Relaxed surfaces of LuTaO4 (C2/c)

Miller indices refer to the conventional cell with roughly a = 6.9 Å, b = 10.8 Å, c = 5.0 Å, beta = 131.2°. A slab's termination, or an adsorbate's site, needn't be the most stable one. Unless it was free, the lattice is the bulk crystal's, which may come from another functional.

A (010) slab with H2O added as an adsorbate (H2Lu4O17Ta4), relaxed in r2SCAN with the first 16 atoms held:
27
Lattice="5.0248 0 0 -0.4825 5.2181 0 0 0 25.231" pbc="T T F"
O 4.738 1.143 6.346
O 2.316 4.075 6.346
Lu 1.015 2.609 7.331
Ta 3.769 0 7.397
O 2.437 1.19 8.18
O 4.618 4.028 8.18
O 0.003 1.339 9.037
O 2.027 3.879 9.037
Ta 1.256 0 9.711
Lu 3.527 2.609 10.109
O 2.447 0.837 10.877
O 4.607 4.381 10.877
O 4.849 1.772 11.854
O 2.206 3.446 11.854
Lu 3.769 0 12.623
Ta 1.015 2.609 13.02
O 2.27 1.274 13.706
O -0.279 3.901 13.711
O 4.842 1.345 14.459
O 2.155 3.759 14.601
Ta 3.517 2.531 15.26
Lu 0.696 5.195 15.477
O 2.67 1.345 16.384
O 4.55 3.554 16.378
H 4.257 0.809 17.434
O 0.205 0.867 17.437
H 0.389 1.812 17.537
